Relaxed surfaces of N9Ti7 (P4/mmm)

Miller indices refer to the conventional cell with roughly a = 3.0 Å, c = 18.0 Å. A slab's termination, or an adsorbate's site, needn't be the most stable one. Unless it was free, the lattice is the bulk crystal's, which may come from another functional.

A (001) slab (9 N and 7 Ti atoms), relaxed in r2SCAN with the first 8 atoms held:
16
Lattice="2.9741 0 0 0 2.9741 0 0 0 30.6807" pbc="T T F"
N 0 0 12.708
Ti 1.487 1.487 12.695
N 1.487 1.487 14.835
Ti 0 0 14.852
N 0 0 16.961
Ti 1.487 1.487 16.961
Ti 0 0 19.07
N 1.487 1.487 19.087
N 0 0 7.33
N 0 0 8.435
Ti 0 0 10.62
N 1.487 1.487 10.607
N 0 0 21.21
Ti 1.487 1.487 21.201
Ti 0 0 23.212
N 1.487 1.487 23.381

A (110) slab (45 N and 35 Ti atoms), relaxed in r2SCAN:
80
Lattice="4.206 0 0 0 18.0966 0 0 0 23.112" pbc="T T F"
N 0 8.489 7.21
N 0 9.608 7.21
N 0 0 7.26
N 2.103 2.097 7.27
N 0 4.218 7.327
N 0 13.879 7.327
N 2.103 15.999 7.27
Ti 2.103 0 7.426
Ti 0 2.115 7.442
N 2.103 6.211 7.385
N 2.103 11.885 7.385
Ti 0 15.982 7.442
Ti 2.103 4.215 7.495
Ti 0 6.217 7.518
Ti 0 11.88 7.518
Ti 2.103 13.881 7.495
Ti 0 0 9.429
N 2.103 0 9.443
Ti 2.103 2.043 9.447
N 0 2.098 9.446
N 0 6.279 9.444
N 0 11.817 9.444
N 0 15.998 9.446
Ti 2.103 16.054 9.447
Ti 0 4.188 9.482
N 2.103 4.205 9.465
Ti 2.103 6.564 9.485
N 2.103 8.462 9.461
N 2.103 9.635 9.461
Ti 2.103 11.532 9.485
Ti 0 13.909 9.482
N 2.103 13.892 9.465
N 0 0 11.556
Ti 2.103 0 11.556
Ti 0 2.138 11.556
N 2.103 2.104 11.556
N 0 4.242 11.556
Ti 2.103 4.221 11.556
Ti 0 6.299 11.556
N 2.103 6.274 11.556
N 0 8.49 11.556
N 0 9.606 11.556
Ti 0 11.797 11.556
N 2.103 11.823 11.556
N 0 13.855 11.556
Ti 2.103 13.875 11.556
Ti 0 15.958 11.556
N 2.103 15.993 11.556
Ti 0 4.188 13.63
N 2.103 4.205 13.647
Ti 2.103 6.564 13.627
Ti 2.103 11.532 13.627
Ti 0 13.909 13.63
N 2.103 13.892 13.647
Ti 0 0 13.683
N 2.103 0 13.669
Ti 2.103 2.043 13.665
N 0 2.098 13.666
N 0 6.279 13.668
N 2.103 8.462 13.651
N 2.103 9.635 13.651
N 0 11.817 13.668
N 0 15.998 13.666
Ti 2.103 16.054 13.665
Ti 2.103 4.215 15.617
Ti 0 6.217 15.594
Ti 0 11.88 15.594
Ti 2.103 13.881 15.617
Ti 2.103 0 15.686
Ti 0 2.115 15.67
N 2.103 6.211 15.727
N 2.103 11.885 15.727
Ti 0 15.982 15.67
N 2.103 2.097 15.842
N 0 4.218 15.785
N 0 13.879 15.785
N 2.103 15.999 15.842
N 0 0 15.852
N 0 8.489 15.902
N 0 9.608 15.902

A (112) slab (54 N and 42 Ti atoms), relaxed in r2SCAN:
96
Lattice="4.206 0 0 0 18.5789 0 0 0 27.826" pbc="T T F"
N 2.103 11.73 7.259
Ti 0 11.804 7.435
N 0 13.717 7.74
Ti 2.103 13.687 7.914
N 2.103 7.949 8.247
N 2.103 15.756 8.232
Ti 0 15.697 8.414
N 2.103 8.987 8.627
N 0 17.767 8.76
Ti 2.103 17.719 8.922
N 0 11.086 9.231
N 2.103 1.208 9.273
Ti 2.103 11.1 9.305
Ti 0 1.175 9.45
N 0 3.243 9.835
N 2.103 13.136 9.818
Ti 0 13.123 9.856
Ti 2.103 3.208 9.995
N 0 15.189 10.326
N 2.103 5.155 10.385
Ti 2.103 15.181 10.364
Ti 0 5.164 10.497
N 0 7.302 10.579
N 0 8.416 10.794
N 2.103 17.218 10.836
Ti 0 17.23 10.883
Ti 0 10.48 11.283
N 2.103 10.535 11.306
N 0 0.69 11.365
Ti 2.103 0.654 11.399
Ti 2.103 12.572 11.825
Ti 0 2.711 11.948
N 2.103 2.736 11.912
N 0 12.561 11.86
Ti 0 14.662 12.348
N 0 4.761 12.402
N 2.103 14.638 12.394
Ti 2.103 4.817 12.457
N 2.103 6.854 12.798
N 0 16.692 12.915
Ti 2.103 16.708 12.864
N 2.103 7.973 12.953
Ti 0 0.171 13.394
N 2.103 0.163 13.447
Ti 2.103 10.011 13.354
N 0 10.067 13.362
N 2.103 12.074 13.85
Ti 2.103 2.237 13.94
Ti 0 12.057 13.886
N 0 2.221 13.976
N 0 14.131 14.379
Ti 2.103 14.123 14.432
N 2.103 4.227 14.464
Ti 0 4.283 14.472
N 0 6.321 14.873
N 2.103 16.181 14.911
N 0 7.44 15.028
Ti 0 16.165 14.962
Ti 0 9.477 15.369
N 2.103 9.533 15.424
N 0 18.235 15.432
Ti 2.103 18.211 15.478
N 0 11.558 15.914
Ti 2.103 11.583 15.878
Ti 0 1.723 16.001
N 2.103 1.733 15.966
Ti 0 13.64 16.427
N 0 3.759 16.52
Ti 2.103 3.814 16.543
N 2.103 13.604 16.461
Ti 2.103 15.643 16.943
N 2.103 5.878 17.032
N 0 15.655 16.99
N 2.103 6.992 17.247
Ti 2.103 9.13 17.329
N 0 9.139 17.441
Ti 0 17.692 17.462
N 2.103 17.684 17.5
Ti 0 11.086 17.831
N 0 1.158 18.008
Ti 2.103 1.171 17.97
N 2.103 11.051 17.991
Ti 2.103 13.119 18.376
Ti 0 3.194 18.521
N 2.103 3.208 18.595
N 0 13.087 18.553
Ti 0 15.154 18.904
N 2.103 15.106 19.066
N 0 5.307 19.199
Ti 2.103 17.176 19.412
N 0 6.345 19.579
N 0 17.117 19.594
Ti 0 0.607 19.912
N 2.103 0.577 20.086
Ti 2.103 2.49 20.391
N 0 2.564 20.567

A (111) slab (45 N and 35 Ti atoms), relaxed in r2SCAN with the first 30 atoms held:
80
Lattice="4.206 0 0 2.103 18.2184 0 0 0 24.9005" pbc="T T F"
N 2.103 17.733 10.548
Ti 4.206 17.733 10.548
N 2.103 1.626 10.794
Ti 4.206 1.609 10.792
N 4.206 3.739 11.039
Ti 2.103 3.752 11.041
N 2.103 5.806 11.28
Ti 4.206 5.841 11.284
N 4.206 7.943 11.528
N 4.206 9.061 11.658
N 2.103 11.198 11.906
Ti 4.206 11.163 11.902
Ti 2.103 13.253 12.145
N 4.206 13.266 12.146
N 2.103 15.378 12.392
Ti 4.206 15.395 12.394
Ti 2.103 17.49 12.637
N 4.206 17.49 12.637
Ti 2.103 1.366 12.881
N 4.206 1.384 12.883
N 2.103 3.496 13.128
Ti 4.206 3.509 13.13
Ti 2.103 5.599 13.373
N 4.206 5.564 13.369
N 2.103 7.7 13.617
N 2.103 8.819 13.747
Ti 2.103 10.92 13.991
N 4.206 10.955 13.995
N 2.103 13.023 14.235
Ti 4.206 13.01 14.234
N 4.206 8.772 6.634
N 4.206 9.796 7.049
N 2.103 11.842 7.738
Ti 4.206 11.849 7.87
N 4.206 13.835 7.939
Ti 2.103 13.803 8.111
N 2.103 15.925 8.152
Ti 4.206 15.896 8.323
N 4.206 18.004 8.39
N 4.206 1.863 8.628
Ti 2.103 17.982 8.558
Ti 2.103 1.844 8.805
N 2.103 3.967 8.905
Ti 4.206 3.945 9.057
N 4.206 5.947 9.203
Ti 2.103 5.975 9.316
N 2.103 8.124 9.295
N 2.103 9.251 9.45
Ti 2.103 11.329 9.808
N 4.206 11.421 9.78
N 2.103 13.521 10.076
Ti 4.206 13.536 10.081
N 4.206 15.638 10.307
Ti 2.103 15.674 10.319
N 4.206 15.132 14.49
Ti 2.103 15.163 14.488
N 2.103 17.232 14.733
Ti 4.206 17.232 14.735
N 2.103 1.113 14.966
Ti 4.206 1.081 14.956
Ti 2.103 3.218 15.191
N 4.206 3.231 15.198
N 2.103 5.328 15.509
Ti 4.206 5.419 15.465
N 4.206 7.509 15.819
N 4.206 8.636 15.964
Ti 4.206 10.789 15.959
N 2.103 10.816 16.082
Ti 2.103 12.814 16.217
N 4.206 12.796 16.372
Ti 4.206 14.91 16.476
N 2.103 14.898 16.651
Ti 2.103 17 16.725
N 4.206 16.973 16.89
Ti 2.103 0.865 16.952
N 4.206 0.835 17.127
Ti 4.206 2.933 17.164
N 2.103 2.922 17.351
Ti 2.103 4.861 17.39
N 4.206 4.947 17.546

A (113) slab (54 N and 42 Ti atoms), relaxed in r2SCAN with the first 42 atoms held:
96
Lattice="4.206 0 0 2.103 19.1648 0 0 0 28.8226" pbc="T T F"
Ti 2.103 11.675 12.014
N 4.206 11.687 12.018
Ti 2.103 18.387 12.127
N 4.206 18.403 12.133
N 2.103 5.935 12.24
N 2.103 6.999 12.611
N 2.103 13.696 12.718
Ti 4.206 13.712 12.724
N 4.206 1.247 12.833
Ti 2.103 1.259 12.837
Ti 2.103 8.997 13.307
N 4.206 9.03 13.319
Ti 2.103 15.703 13.418
N 4.206 15.703 13.418
N 2.103 3.212 13.518
Ti 4.206 3.245 13.529
N 2.103 10.995 14.004
Ti 4.206 10.983 14
N 2.103 17.711 14.118
Ti 4.206 17.695 14.113
N 4.206 5.243 14.226
N 4.206 6.306 14.597
Ti 2.103 13.02 14.71
N 4.206 13.003 14.704
N 2.103 0.554 14.818
Ti 4.206 0.567 14.823
N 2.103 8.337 15.305
Ti 4.206 8.304 15.293
N 2.103 15.011 15.404
Ti 4.206 15.011 15.404
N 4.206 2.52 15.504
Ti 2.103 2.553 15.515
Ti 2.103 10.29 15.986
N 4.206 10.303 15.99
Ti 2.103 17.002 16.098
N 4.206 17.019 16.104
N 2.103 4.551 16.212
N 2.103 5.614 16.582
N 2.103 12.311 16.69
Ti 4.206 12.327 16.696
N 2.103 19.027 16.804
Ti 4.206 19.039 16.809
N 2.103 11.223 7.398
Ti 4.206 11.299 7.574
N 4.206 13.195 8.018
Ti 2.103 13.161 8.188
N 2.103 15.185 8.692
Ti 4.206 15.107 8.868
N 4.206 10.402 9.299
Ti 2.103 10.545 9.389
N 4.206 17.138 9.398
Ti 2.103 17.079 9.55
N 4.203 6.712 9.946
N 2.103 12.435 10.05
Ti 4.206 12.424 10.081
N 2.103 19.115 10.074
Ti 4.206 19.063 10.253
N 4.204 7.688 10.464
N 4.206 14.44 10.731
N 2.103 1.95 10.803
Ti 2.103 14.412 10.766
Ti 4.206 1.896 10.956
N 2.103 9.71 11.293
Ti 4.206 9.74 11.302
N 2.103 16.409 11.418
N 4.206 3.817 11.522
Ti 4.206 16.425 11.468
Ti 2.103 3.808 11.659
Ti 2.103 7.74 17.163
N 4.206 7.733 17.296
Ti 2.103 14.293 17.354
N 4.206 14.296 17.399
N 2.103 1.833 17.511
Ti 4.206 1.813 17.52
Ti 4.206 9.652 17.866
N 2.103 9.599 18.019
Ti 4.206 16.281 18.044
N 2.103 16.28 18.09
N 4.206 3.878 18.293
Ti 2.103 11.647 18.568
N 4.206 11.595 18.747
Ti 2.103 18.305 18.739
N 4.206 4.883 18.756
N 4.206 18.27 18.766
Ti 4.206 13.63 19.27
N 2.103 13.57 19.423
Ti 2.103 1.085 19.468
N 4.206 1.114 19.53
Ti 2.103 15.603 19.947
N 4.206 15.528 20.122
N 2.103 3.051 20.443
Ti 4.206 17.561 20.617
N 2.103 17.513 20.786
N 2.102 4.004 21.002
Ti 4.206 0.227 21.262
N 2.103 0.275 21.452
